Relaxed point defects in ZnHgSi2As4 (I-4)

Each is one defect in a periodic cell, named by the atoms that it adds and removes. Nearby atoms may have rearranged, and its site needn't be the most stable one. Unless it was free, the lattice is the bulk crystal's, which may come from another functional.

One interstitial H atom (As24HHg6Si12Zn6, charge +1), loosely relaxed in r2SCAN+rVV10:
49
Lattice="2.8618 -8.5853 -5.483 2.8618 8.5853 -5.483 8.5853 -2.8618 5.483" pbc="T T T"
Zn 5.736 0.003 -10.924
Hg 5.724 -2.839 -8.219
Si 8.59 -0.006 -8.176
Hg 5.713 2.842 -8.217
As 7.198 -4.431 -6.767
As 9.958 -1.29 -6.763
As 7.226 1.288 -6.764
As 4.243 4.426 -6.761
As 4.241 -1.307 -6.745
Si 5.717 -5.733 -5.452
Zn 8.592 -2.885 -5.485
Si 5.714 0.026 -5.465
Zn 8.573 2.854 -5.45
Si 5.722 5.729 -5.451
Zn 2.863 -2.876 -5.438
Zn 2.878 2.899 -5.435
As 6.914 -1.575 -4.203
As 10.184 1.508 -4.162
As 7.012 4.232 -4.151
As 7 -7.24 -4.148
As 4.436 -4.245 -4.14
As 10.152 -4.188 -4.094
As 12.726 -1.514 -4.143
As 4.427 1.496 -4.139
As 4.452 7.228 -4.145
Hg 8.872 -0.442 -3.086
Hg 8.563 -5.739 -2.73
Si 5.699 -2.895 -2.68
Si 11.484 -2.871 -2.669
Hg 2.826 -0.007 -2.736
Si 11.446 2.847 -2.666
Si 5.679 2.913 -2.744
H 8.021 1.102 -2.028
As 10.088 -7.288 -1.29
As 7.085 -4.163 -1.275
As 4.338 -1.58 -1.3
As 1.361 1.573 -1.283
As 10.086 4.171 -1.279
As 10.14 -1.617 -1.206
As 6.956 1.73 -1.129
Si 8.611 -8.586 0.015
Si 8.574 -2.891 0.047
Zn 5.693 -0.078 0.064
Si 8.624 2.951 0.114
As 9.847 -4.396 1.347
As 7.326 -1.365 1.34
As 9.864 1.368 1.347
Hg 5.723 -2.848 2.749
Si 8.59 0.008 2.788

One interstitial H atom (As24HHg6Si12Zn6, charge -1), loosely relaxed in r2SCAN+rVV10:
49
Lattice="2.8618 -8.5853 -5.483 2.8618 8.5853 -5.483 8.5853 -2.8618 5.483" pbc="T T T"
Hg 5.786 -2.814 -8.216
As 7.251 -4.435 -6.78
As 4.235 -1.268 -6.792
As 10.019 -1.274 -6.818
As 7.254 1.296 -6.791
As 4.279 4.463 -6.821
Si 5.743 -5.711 -5.467
Zn 2.86 -2.846 -5.473
Zn 8.629 -2.83 -5.511
Si 5.748 0.01 -5.488
Zn 2.947 2.868 -5.519
Zn 8.562 2.865 -5.417
As 7.054 -7.174 -4.152
As 4.474 -4.191 -4.172
As 7.021 -1.505 -4.2
As 12.755 -1.496 -4.18
As 4.474 1.51 -4.19
As 10.238 1.555 -4.177
As 4.486 7.261 -4.178
As 10.123 -4.148 -4.106
As 7.032 4.279 -4.123
Hg 8.649 0.013 -2.857
Hg 2.899 -5.722 -2.779
Hg 2.811 0.086 -2.756
Si 5.782 -8.562 -2.731
Si 5.716 -2.801 -2.717
Si 11.458 -2.819 -2.718
Si 5.739 2.882 -2.746
Si 11.444 2.941 -2.664
Hg 8.49 -5.571 -2.638
As 7.069 1.503 -1.432
As 10.085 -7.242 -1.333
As 4.316 -1.526 -1.328
As 10.097 -1.526 -1.312
As 7.01 -4.048 -1.206
As 1.33 1.583 -1.242
As 9.992 3.972 -1.155
Si 8.628 -8.551 0.001
Si 2.884 -2.851 0.009
Si 8.599 -2.796 0.03
Zn 5.718 0.016 -0.041
Zn 11.392 5.633 -0.047
Si 8.227 2.5 0.38
As 9.864 -4.33 1.313
As 7.321 -1.306 1.323
As 10.012 1.316 1.349
H 7.329 1.69 1.271
Hg 5.914 -2.92 2.829
Si 8.639 0.043 2.765

One interstitial H atom (As24HHg6Si12Zn6, atomic moments summing to 0.6 μB), loosely relaxed in r2SCAN+rVV10:
49
Lattice="2.8618 -8.5853 -5.483 2.8618 8.5853 -5.483 8.5853 -2.8618 5.483" pbc="T T T"
Hg 5.764 -2.876 -8.228
As 7.245 -4.459 -6.78
As 4.25 -1.315 -6.791
As 9.947 -1.305 -6.773
As 7.227 1.282 -6.789
As 4.235 4.43 -6.804
Si 5.71 -5.76 -5.509
Zn 8.632 -2.926 -5.452
Si 5.748 -0.027 -5.481
Zn 2.934 2.796 -5.503
Zn 2.917 -2.846 -5.413
Si 11.425 -0.009 -5.439
Zn 8.564 2.841 -5.445
As 7.029 -7.229 -4.162
As 4.477 -4.248 -4.159
As 7.032 -1.533 -4.178
As 12.727 -1.525 -4.17
As 6.992 4.241 -4.177
As 4.445 7.235 -4.184
As 10.197 -4.294 -4.127
As 4.462 1.447 -4.149
As 10.148 1.495 -4.139
Hg 2.863 -5.736 -2.768
Si 5.733 2.861 -2.752
Si 5.737 -8.588 -2.735
Si 11.465 -2.886 -2.728
Si 5.713 -2.842 -2.738
Hg 8.564 -0.019 -2.732
Hg 2.713 0.125 -2.669
Si 11.452 2.866 -2.73
Hg 8.527 -5.702 -2.643
As 4.312 -1.531 -1.357
As 1.216 1.786 -1.372
As 7.024 -4.126 -1.26
As 10.097 -1.597 -1.32
As 7.115 1.602 -1.318
As 10.126 4.212 -1.326
As 10.093 -7.285 -1.166
Si 8.618 -2.907 -0.022
Si 2.862 -2.844 -0.026
Zn 5.731 -0.01 -0.049
Zn 0.081 0.084 -0.047
Si 8.665 2.884 -0.037
As 7.266 -1.461 1.205
As 9.969 1.369 1.225
As 9.884 -4.363 1.33
H 7.21 1.206 1.545
Si 8.175 0.378 2.328
Hg 5.712 -2.855 2.734
